Relaxed surfaces of SiC (Pbam)

Miller indices refer to the conventional cell with roughly a = 5.1 Å, b = 21.6 Å, c = 3.1 Å. A slab's termination, or an adsorbate's site, needn't be the most stable one. Unless it was free, the lattice is the bulk crystal's, which may come from another functional.

A (010) slab (16 C and 16 Si atoms), relaxed in r2SCAN+rVV10:
32
Lattice="3.0751 0 0 0 5.0751 0 0 0 33.1682" pbc="T T F"
C 0 0.93 6.921
Si 0 4.283 7.067
Si 1.538 1.581 7.639
C 1.538 3.477 7.669
C 1.538 1.01 9.489
Si 1.538 4.193 9.5
Si 0 1.63 10.362
C 0 3.54 10.36
C 0 1.007 12.147
Si 0 4.18 12.143
Si 1.538 1.64 13.024
C 1.538 3.545 13.023
C 1.538 0.995 14.801
Si 1.538 4.182 14.805
Si 0 1.64 15.647
C 0 3.546 15.644
C 0 1.529 17.524
Si 0 3.435 17.521
Si 1.538 0.893 18.364
C 1.538 4.08 18.367
C 1.538 1.53 20.145
Si 1.538 3.435 20.144
Si 0 0.895 21.025
C 0 4.068 21.021
C 0 1.536 22.809
Si 0 3.445 22.806
Si 1.538 0.882 23.668
C 1.538 4.065 23.679
C 1.538 1.598 25.499
Si 1.538 3.494 25.529
Si 0 0.792 26.101
C 0 4.145 26.247

A (041) slab (64 C and 64 Si atoms), relaxed in r2SCAN+rVV10:
128
Lattice="5.0751 0 0 0 24.6165 0 0 0 22.6498" pbc="T T F"
C 3.527 8.428 6.945
C 4.091 11.574 6.95
C 4.085 20.736 6.945
C 3.522 23.882 6.95
C 3.51 2.32 6.983
C 3.508 5.386 6.984
C 4.103 14.628 6.983
C 4.104 17.695 6.984
Si 1.789 2.316 7.134
Si 1.787 5.373 7.127
Si 1.787 8.402 7.088
Si 0.731 11.565 7.124
Si 0.749 14.624 7.134
Si 0.751 17.681 7.127
Si 0.75 20.71 7.088
Si 1.806 23.874 7.124
C 0.986 0.784 7.735
Si 4.167 0.787 7.698
C 0.977 3.846 7.737
Si 4.157 3.852 7.708
C 0.969 6.903 7.739
Si 4.164 6.924 7.706
Si 3.457 10.074 7.731
C 1.551 13.092 7.735
Si 3.446 13.095 7.698
C 1.561 16.155 7.737
Si 3.456 16.16 7.708
C 1.569 19.211 7.739
Si 3.448 19.232 7.706
Si 4.156 22.383 7.731
C 1.525 10.079 7.781
C 1.013 22.387 7.781
Si 1.674 6.877 9.544
C 3.571 6.89 9.536
C 4.052 10.015 9.549
Si 0.864 19.185 9.544
C 4.042 19.199 9.536
C 3.56 22.324 9.549
Si 1.69 0.775 9.57
C 3.584 0.778 9.554
Si 1.687 3.842 9.568
C 3.578 3.85 9.56
Si 0.856 10.009 9.562
Si 0.848 13.084 9.57
C 4.029 13.086 9.554
Si 0.851 16.151 9.568
C 4.034 16.158 9.56
Si 1.681 22.317 9.562
C 1.035 2.312 10.431
Si 4.202 2.313 10.43
C 1.013 5.375 10.426
Si 4.195 5.391 10.435
C 1.515 8.51 10.446
C 1.502 11.549 10.429
Si 3.406 11.555 10.427
C 1.502 14.62 10.431
Si 3.411 14.622 10.43
C 1.525 17.683 10.426
Si 3.417 17.699 10.435
C 1.022 20.819 10.446
C 1.036 23.858 10.429
Si 4.207 23.863 10.427
Si 3.429 8.516 10.452
Si 4.183 20.824 10.452
Si 1.669 2.306 12.223
C 3.573 2.311 12.221
Si 1.646 5.345 12.198
C 3.56 5.35 12.204
Si 0.88 8.469 12.215
C 4.062 8.485 12.224
Si 0.873 11.547 12.22
C 4.04 11.548 12.219
Si 0.868 14.614 12.223
C 4.039 14.619 12.221
Si 0.892 17.653 12.198
C 4.053 17.658 12.204
Si 1.658 20.778 12.215
C 3.55 20.794 12.224
Si 1.664 23.855 12.22
C 3.573 23.856 12.219
C 1.046 0.774 13.096
Si 4.227 0.777 13.079
C 1.023 3.845 13.101
Si 4.219 3.851 13.087
C 1.504 6.97 13.113
Si 3.401 6.983 13.106
C 1.497 10.01 13.09
Si 3.388 10.018 13.082
C 1.491 13.083 13.096
Si 3.386 13.085 13.079
C 1.515 16.153 13.101
Si 3.394 16.16 13.087
C 1.033 19.278 13.113
Si 4.211 19.292 13.106
C 1.041 22.319 13.09
Si 4.224 22.326 13.082
C 3.524 0.769 14.915
Si 1.618 3.786 14.919
C 3.55 3.781 14.869
Si 0.911 6.936 14.944
C 4.106 6.958 14.91
Si 0.919 10.008 14.942
C 4.098 10.014 14.913
C 4.089 13.077 14.915
Si 0.919 16.094 14.919
C 4.062 16.089 14.869
Si 1.627 19.244 14.944
C 3.507 19.266 14.91
Si 1.619 22.317 14.942
C 3.515 22.322 14.913
Si 1.629 0.765 14.951
Si 0.908 13.073 14.951
Si 4.344 2.295 15.526
Si 3.288 8.488 15.522
Si 3.286 11.544 15.515
Si 3.269 14.603 15.526
Si 4.325 20.796 15.522
Si 4.327 23.852 15.515
Si 3.288 5.459 15.562
Si 4.325 17.767 15.562
C 0.985 2.286 15.7
C 1.548 5.433 15.705
C 1.567 8.474 15.666
C 1.565 11.54 15.667
C 1.553 14.595 15.7
C 0.99 17.741 15.705
C 0.971 20.782 15.666
C 0.973 23.848 15.667

A (031) slab (64 C and 64 Si atoms), relaxed in r2SCAN+rVV10 with the first 48 atoms held:
128
Lattice="5.0751 0 0 0 23.2331 0 0 0 25.3857" pbc="T T F"
C 1.008 3.265 10.744
Si 4.178 3.266 10.744
Si 0.896 18.708 10.724
C 4.065 18.71 10.725
C 1.009 0.212 11.098
Si 4.181 0.217 11.1
Si 0.894 15.69 11.093
C 4.066 15.694 11.095
Si 0.897 12.641 11.45
C 4.067 12.642 11.45
C 1.01 20.43 11.469
Si 4.18 20.432 11.47
Si 0.892 9.586 11.803
C 4.079 9.593 11.806
C 1.541 17.32 11.799
Si 3.429 17.327 11.802
Si 1.642 6.481 12.135
C 3.548 6.482 12.136
C 1.53 14.271 12.155
Si 3.435 14.272 12.155
Si 1.643 3.462 12.505
C 3.547 3.467 12.507
C 1.529 11.218 12.51
Si 3.432 11.223 12.512
Si 1.64 0.414 12.861
C 3.545 0.415 12.861
C 1.527 8.203 12.88
Si 3.433 8.205 12.881
C 0.997 5.093 13.21
Si 4.183 5.1 13.213
Si 1.646 20.592 13.214
C 3.534 20.599 13.217
Si 0.896 17.487 13.546
C 4.065 17.489 13.547
C 1.008 2.043 13.566
Si 4.178 2.045 13.567
Si 0.894 14.469 13.916
C 4.066 14.473 13.918
C 1.009 22.224 13.921
Si 4.181 22.229 13.923
Si 0.897 11.42 14.272
C 4.067 11.421 14.273
C 1.01 19.209 14.291
Si 4.18 19.211 14.292
Si 0.892 8.365 14.625
C 4.079 8.372 14.629
C 1.541 16.099 14.621
Si 3.429 16.106 14.624
C 3.477 5.931 6.9
Si 1.749 6.005 7.11
C 3.498 2.875 7.303
Si 1.776 2.896 7.456
C 0.941 7.517 7.589
C 3.513 23.072 7.636
Si 4.286 7.301 7.7
Si 4.149 4.482 7.833
Si 1.798 23.088 7.812
C 0.973 4.492 7.854
C 4.097 19.946 7.978
Si 0.761 19.944 8.126
C 0.975 1.442 8.239
Si 4.155 1.438 8.203
C 4.132 16.925 8.365
Si 0.778 16.931 8.504
C 1.006 21.688 8.638
Si 4.151 21.671 8.583
C 4.14 13.872 8.718
Si 0.786 13.887 8.86
C 1.591 18.526 8.936
Si 3.471 18.536 8.907
C 4.13 10.82 9.049
Si 0.776 10.831 9.229
Si 1.642 7.729 9.273
C 3.541 7.727 9.314
C 1.595 15.482 9.282
Si 3.491 15.48 9.262
C 1.591 12.432 9.632
Si 3.488 12.429 9.61
Si 1.664 4.699 9.695
C 3.564 4.696 9.68
C 3.564 1.639 10.046
Si 3.465 9.452 10.027
Si 1.668 1.639 10.063
C 1.565 9.429 10.054
C 1.005 6.33 10.387
Si 4.189 6.316 10.396
Si 1.669 21.817 10.416
C 3.548 21.817 10.397
C 3.55 5.243 14.96
Si 1.641 5.265 14.95
C 1.514 13.047 14.967
Si 3.409 13.047 14.95
C 3.513 2.256 15.336
C 1.514 9.993 15.32
Si 3.406 9.996 15.309
Si 1.621 2.22 15.355
C 1.509 6.97 15.709
Si 3.412 6.97 15.686
C 3.489 22.443 15.738
Si 1.591 22.442 15.757
C 0.981 3.857 16.026
Si 4.295 0.815 16.143
Si 4.179 3.854 16.087
Si 1.61 19.386 16.108
C 3.491 19.395 16.083
C 0.948 0.824 16.3
Si 0.936 16.249 16.436
C 4.081 16.232 16.395
Si 4.304 20.992 16.513
C 0.95 20.997 16.653
Si 0.928 13.246 16.81
C 4.108 13.242 16.776
Si 4.324 17.979 16.898
C 0.988 17.975 17.039
C 4.111 10.191 17.128
Si 0.933 10.196 17.156
Si 3.285 14.826 17.211
C 1.57 14.845 17.382
Si 0.911 7.134 17.544
C 4.102 7.14 17.496
Si 3.303 11.786 17.549
Si 1.738 4.194 17.662
C 1.582 11.803 17.698
C 3.539 3.995 17.781
Si 3.297 8.744 17.917
C 1.575 8.753 18.057
Si 3.325 5.697 18.336
C 1.532 5.748 18.548

A (021) slab (64 C and 64 Si atoms), relaxed in r2SCAN+rVV10 with the first 48 atoms held:
128
Lattice="5.0751 0 0 0 22.1922 0 0 0 25.2921" pbc="T T F"
Si 0.892 10.674 10.554
C 4.079 10.682 10.556
Si 1.646 21.771 10.554
C 3.534 21.778 10.556
C 1.009 1.288 11.047
Si 4.181 1.293 11.048
C 1.529 12.384 11.047
Si 3.432 12.389 11.048
Si 1.642 7.637 11.278
C 3.548 7.639 11.278
Si 0.896 18.733 11.278
C 4.065 18.735 11.278
C 1.527 9.44 11.798
Si 3.433 9.442 11.799
C 1.01 20.536 11.798
Si 4.18 20.538 11.799
Si 1.643 4.69 12.028
C 3.547 4.695 12.03
Si 0.894 15.786 12.028
C 4.066 15.791 12.03
C 0.997 6.397 12.521
Si 4.183 6.404 12.523
C 1.541 17.493 12.521
Si 3.429 17.501 12.523
Si 1.64 1.711 12.769
C 3.545 1.713 12.77
Si 0.897 12.808 12.769
C 4.067 12.809 12.77
C 1.008 3.418 13.261
Si 4.178 3.419 13.262
C 1.53 14.514 13.261
Si 3.435 14.515 13.262
Si 0.892 9.822 13.509
C 4.079 9.83 13.511
Si 1.646 20.918 13.509
C 3.534 20.926 13.511
C 1.009 0.435 14.002
Si 4.181 0.44 14.003
C 1.529 11.532 14.002
Si 3.432 11.536 14.003
Si 1.642 6.785 14.233
C 3.548 6.787 14.233
Si 0.896 17.881 14.233
C 4.065 17.883 14.233
C 1.527 8.588 14.753
Si 3.433 8.59 14.753
C 1.01 19.684 14.753
Si 4.18 19.686 14.753
C 3.47 3.46 6.899
C 4.143 14.556 6.899
Si 1.741 3.557 7.1
Si 0.796 14.653 7.1
C 0.931 5.112 7.395
C 1.606 16.208 7.395
Si 4.271 4.919 7.522
Si 3.341 16.015 7.522
C 3.504 0.476 7.644
C 4.109 11.572 7.644
Si 1.787 0.516 7.813
Si 0.75 11.613 7.813
C 0.973 2.145 8.02
Si 4.152 2.134 7.994
C 1.564 13.241 8.02
Si 3.461 13.23 7.994
C 3.533 8.516 8.397
C 4.08 19.612 8.397
Si 1.79 8.526 8.551
Si 0.748 19.622 8.551
C 1.543 10.326 8.81
Si 3.474 10.307 8.772
C 0.994 21.422 8.81
Si 4.139 21.403 8.772
Si 1.636 5.565 9.038
Si 0.901 16.661 9.038
C 3.53 5.581 9.076
C 4.083 16.677 9.076
Si 4.177 7.279 9.537
Si 3.435 18.375 9.537
C 0.977 7.244 9.565
C 1.56 18.34 9.565
Si 1.66 2.579 9.826
C 3.562 2.571 9.806
Si 0.877 13.675 9.826
C 4.051 13.667 9.806
C 1.013 4.283 10.307
Si 4.181 4.268 10.312
C 1.524 15.379 10.307
Si 3.431 15.364 10.312
Si 1.65 3.842 14.982
C 3.553 3.828 14.983
Si 0.888 14.938 14.982
C 4.059 14.924 14.983
C 1.013 5.546 15.492
Si 4.201 5.536 15.471
C 1.525 16.642 15.492
Si 3.412 16.632 15.471
C 3.514 0.866 15.73
C 4.098 11.962 15.73
Si 1.62 0.84 15.755
Si 0.917 11.936 15.755
C 0.994 2.536 16.219
C 1.544 13.632 16.219
Si 4.173 2.542 16.252
Si 3.44 13.638 16.252
Si 0.928 8.988 16.537
C 4.122 8.999 16.507
Si 1.61 20.084 16.537
C 3.491 20.096 16.507
Si 3.306 10.64 16.715
Si 4.306 21.736 16.715
C 1.581 10.661 16.867
C 0.957 21.757 16.867
C 3.555 5.899 17.238
C 4.058 16.995 17.238
Si 1.617 5.925 17.281
Si 0.92 17.021 17.281
Si 3.303 7.696 17.499
Si 4.31 18.792 17.499
C 1.561 7.714 17.646
C 0.977 18.81 17.646
Si 1.751 3.182 17.781
Si 0.787 14.278 17.781
C 3.485 2.988 17.903
C 4.128 14.084 17.903
Si 4.306 4.54 18.204
Si 3.306 15.636 18.204
C 0.955 4.637 18.42
C 1.583 15.733 18.42

A (031) slab (64 C and 64 Si atoms), relaxed in r2SCAN+rVV10:
128
Lattice="5.0751 0 0 0 23.2331 0 0 0 25.0162" pbc="T T F"
C 3.574 6.163 6.938
Si 1.846 6.29 7.095
C 3.534 3.025 7.298
Si 3.298 9.821 7.304
Si 1.804 3.067 7.408
Si 4.245 7.732 7.613
C 1.052 7.962 7.595
C 1.578 9.433 7.564
C 3.532 23.15 7.627
C 1.023 4.723 7.818
Si 4.19 4.658 7.811
Si 1.81 23.172 7.777
C 4.092 19.986 8.035
Si 4.18 1.538 8.161
C 1.007 1.563 8.18
Si 0.759 19.981 8.154
C 4.102 16.923 8.4
Si 0.752 16.919 8.524
Si 4.16 21.736 8.584
C 1.021 21.755 8.621
C 4.09 13.831 8.722
Si 0.744 13.819 8.848
Si 0.835 10.577 8.923
C 4.022 10.714 8.876
Si 3.449 18.549 8.933
C 1.566 18.529 8.951
C 1.548 15.435 9.281
Si 3.448 15.453 9.266
Si 1.7 7.751 9.414
C 3.589 7.758 9.394
C 1.512 12.29 9.546
Si 3.411 12.364 9.562
Si 1.709 4.759 9.664
C 3.6 4.757 9.66
Si 1.702 1.695 10.02
C 3.596 1.688 10.009
Si 3.417 9.445 10.137
C 1.516 9.414 10.198
C 1.02 6.336 10.387
Si 4.211 6.358 10.394
Si 1.684 21.869 10.41
C 3.567 21.873 10.406
C 1.049 3.314 10.684
Si 4.215 3.309 10.693
Si 0.865 18.707 10.751
C 4.04 18.72 10.756
C 1.047 0.282 11.094
Si 4.213 0.284 11.096
Si 0.848 15.65 11.106
C 4.028 15.662 11.108
Si 0.847 12.552 11.415
C 4.018 12.56 11.411
C 1.027 20.454 11.444
Si 4.186 20.46 11.462
C 1.519 17.287 11.784
Si 3.415 17.307 11.804
Si 0.865 9.571 11.885
C 4.063 9.6 11.867
Si 1.665 6.486 12.127
C 3.562 6.509 12.118
C 1.492 14.198 12.116
Si 3.404 14.21 12.125
Si 1.683 3.484 12.467
C 3.582 3.487 12.467
C 1.493 11.199 12.549
Si 3.392 11.202 12.549
Si 1.671 0.476 12.892
C 3.584 0.488 12.901
C 1.513 8.176 12.898
Si 3.41 8.199 12.889
C 1.012 5.086 13.15
Si 4.21 5.115 13.131
Si 1.66 20.612 13.212
C 3.556 20.632 13.232
C 1.058 2.126 13.605
Si 4.228 2.134 13.601
Si 0.889 17.458 13.555
C 4.049 17.465 13.572
Si 0.863 14.402 13.921
C 4.028 14.404 13.922
C 1.047 22.257 13.908
Si 4.228 22.268 13.91
Si 0.86 11.377 14.324
C 4.026 11.371 14.332
C 1.035 19.198 14.26
Si 4.21 19.212 14.265
Si 0.864 8.328 14.622
C 4.055 8.35 14.629
C 1.508 16.046 14.61
Si 3.391 16.05 14.606
C 3.559 5.271 14.818
Si 1.658 5.241 14.88
C 1.479 12.997 15.007
Si 3.373 12.99 14.996
C 1.475 9.929 15.357
Si 3.366 9.926 15.353
Si 1.665 2.322 15.454
C 3.564 2.396 15.471
C 1.486 6.927 15.623
Si 3.376 6.935 15.602
C 3.527 22.484 15.735
Si 1.627 22.466 15.75
C 1.053 3.972 16.14
Si 4.241 4.108 16.093
Si 1.626 19.37 16.084
C 3.509 19.39 16.065
Si 4.331 0.867 16.168
C 0.985 0.854 16.294
Si 0.915 16.183 16.432
C 4.054 16.164 16.395
Si 4.323 21 16.493
C 0.974 20.996 16.616
C 4.069 13.123 16.837
Si 0.895 13.148 16.855
Si 4.316 17.938 16.863
C 0.983 17.933 16.981
Si 0.885 10.027 17.205
C 4.052 9.962 17.199
Si 3.265 14.747 17.239
C 4.024 6.724 17.421
Si 0.831 6.954 17.403
C 1.544 14.768 17.389
C 3.497 5.252 17.452
Si 3.271 11.618 17.608
Si 1.778 4.864 17.713
C 1.541 11.661 17.718
Si 3.229 8.395 17.922
C 1.501 8.523 18.079

A (021) slab (64 C and 64 Si atoms), relaxed in r2SCAN+rVV10:
128
Lattice="5.0751 0 0 0 22.1922 0 0 0 26.0593" pbc="T T F"
C 4.07 19.606 6.814
Si 0.789 19.68 7.018
C 1.007 21.436 7.368
Si 4.281 21.256 7.509
C 3.48 5.578 7.65
C 4.11 16.676 7.691
Si 1.751 5.675 7.846
Si 0.758 16.699 7.82
C 1.563 18.349 8.028
Si 3.447 18.354 7.981
C 0.942 7.234 8.143
Si 4.286 7.037 8.279
C 3.504 2.583 8.443
C 4.117 13.681 8.446
Si 1.774 2.615 8.597
Si 0.764 13.714 8.586
C 0.979 4.261 8.767
Si 4.155 4.253 8.75
C 1.568 15.357 8.785
Si 3.466 15.351 8.763
Si 1.65 21.798 9.029
C 3.528 21.804 9.089
C 4.116 10.693 9.185
Si 0.762 10.726 9.364
C 1.569 12.369 9.544
Si 3.465 12.361 9.515
C 0.995 1.283 9.584
Si 4.178 1.315 9.558
Si 1.641 7.661 9.787
C 3.539 7.663 9.827
Si 0.872 18.76 9.798
C 4.046 18.761 9.777
Si 3.454 9.459 10.33
Si 4.183 20.544 10.334
C 1.019 20.56 10.32
C 1.552 9.44 10.364
Si 1.67 4.709 10.568
C 3.57 4.705 10.556
Si 0.861 15.795 10.562
C 4.043 15.798 10.556
C 1.531 17.501 11.012
Si 3.425 17.513 11.017
C 1.009 6.41 11.064
Si 4.193 6.402 11.077
Si 1.662 1.707 11.323
C 3.562 1.703 11.319
Si 0.864 12.807 11.331
C 4.044 12.805 11.317
C 1.022 3.421 11.779
Si 4.188 3.422 11.782
C 1.515 14.515 11.774
Si 3.425 14.515 11.78
Si 1.655 20.923 12.034
C 3.542 20.937 12.044
Si 0.877 9.81 12.09
C 4.068 9.815 12.086
C 1.021 0.435 12.545
Si 4.195 0.441 12.548
C 1.515 11.526 12.543
Si 3.42 11.532 12.546
Si 0.888 17.886 12.738
C 4.058 17.897 12.74
Si 1.649 6.78 12.781
C 3.554 6.789 12.787
C 1.52 8.574 13.32
Si 3.425 8.584 13.322
C 1.017 19.682 13.272
Si 4.186 19.691 13.278
Si 1.657 3.837 13.511
C 3.559 3.843 13.515
Si 0.883 14.938 13.514
C 4.052 14.944 13.516
C 1.005 5.533 14.015
Si 4.192 5.547 14.025
C 1.531 16.655 13.973
Si 3.415 16.661 13.97
Si 1.65 0.857 14.277
C 3.56 0.858 14.281
Si 0.888 11.956 14.28
C 4.053 11.955 14.285
C 1.024 2.576 14.74
Si 4.199 2.571 14.737
C 1.506 13.666 14.742
Si 3.402 13.663 14.729
Si 0.888 8.957 15.043
C 4.069 8.97 15.048
Si 1.655 20.068 14.982
C 3.547 20.06 14.995
C 1.506 10.672 15.503
Si 3.398 10.675 15.497
C 1.032 21.766 15.503
Si 4.208 21.762 15.491
Si 1.646 5.927 15.725
C 3.556 5.911 15.74
Si 0.917 17.011 15.729
C 4.09 17.031 15.695
C 1.002 18.808 16.232
C 1.508 7.71 16.283
Si 3.409 7.711 16.261
Si 4.178 18.81 16.273
Si 1.64 2.963 16.501
C 3.533 2.995 16.475
Si 0.928 14.109 16.544
C 4.106 14.101 16.515
Si 3.299 15.744 16.696
C 1.578 15.778 16.874
C 0.991 4.667 16.971
Si 4.188 4.673 17.03
Si 1.617 0.025 17.309
C 3.517 0.017 17.292
Si 0.928 11.12 17.297
C 4.106 11.114 17.275
Si 4.312 1.663 17.463
Si 3.302 12.756 17.473
C 0.966 1.696 17.617
C 1.579 12.789 17.613
Si 1.748 19.434 17.781
C 3.479 19.237 17.917
C 4.1 8.121 18.031
Si 0.909 8.117 18.079
Si 3.296 9.771 18.239
Si 4.289 20.795 18.213
C 1.572 9.795 18.368
C 0.942 20.893 18.409
Si 1.743 5.214 18.55
C 3.544 5.035 18.692
Si 3.326 6.79 19.042
C 1.533 6.864 19.246

A (010) slab (32 C and 32 Si atoms), relaxed in r2SCAN+rVV10 with the first 36 atoms held:
64
Lattice="3.0751 0 0 0 5.0751 0 0 0 54.4912" pbc="T T F"
Si 0 1.642 15.645
C 0 3.548 15.647
C 0 1.527 17.521
Si 0 3.433 17.523
Si 1.538 0.892 18.363
C 1.538 4.079 18.371
C 1.538 1.529 20.142
Si 1.538 3.432 20.147
Si 0 0.897 21.026
C 0 4.067 21.028
C 0 1.53 22.802
Si 0 3.435 22.803
Si 1.538 0.894 23.683
C 1.538 4.066 23.688
C 1.538 1.541 25.459
Si 1.538 3.429 25.467
Si 0 0.896 26.306
C 0 4.065 26.308
C 0 1.01 28.183
Si 0 4.18 28.185
Si 1.538 1.646 29.024
C 1.538 3.534 29.032
C 1.538 1.009 30.803
Si 1.538 4.181 30.808
Si 0 1.64 31.688
C 0 3.545 31.689
C 0 1.008 33.463
Si 0 4.178 33.465
Si 1.538 1.643 34.344
C 1.538 3.547 34.349
C 1.538 0.997 36.121
Si 1.538 4.183 36.129
Si 0 1.642 36.968
C 0 3.548 36.97
C 0 1.527 38.844
Si 0 3.433 38.846
C 0 0.93 6.92
Si 0 4.283 7.067
Si 1.538 1.581 7.638
C 1.538 3.477 7.669
C 1.538 1.01 9.488
Si 1.538 4.193 9.5
Si 0 1.63 10.361
C 0 3.54 10.36
C 0 1.009 12.146
Si 0 4.181 12.144
Si 1.538 1.642 13.022
C 1.538 3.547 13.025
C 1.538 0.998 14.799
Si 1.538 4.185 14.807
Si 1.538 0.89 39.685
C 1.538 4.077 39.692
C 1.538 1.529 41.467
Si 1.538 3.433 41.469
Si 0 0.894 42.347
C 0 4.066 42.345
C 0 1.535 44.131
Si 0 3.445 44.13
Si 1.538 0.882 44.991
C 1.538 4.065 45.003
C 1.538 1.598 46.822
Si 1.538 3.494 46.853
Si 0 0.792 47.425
C 0 4.145 47.571
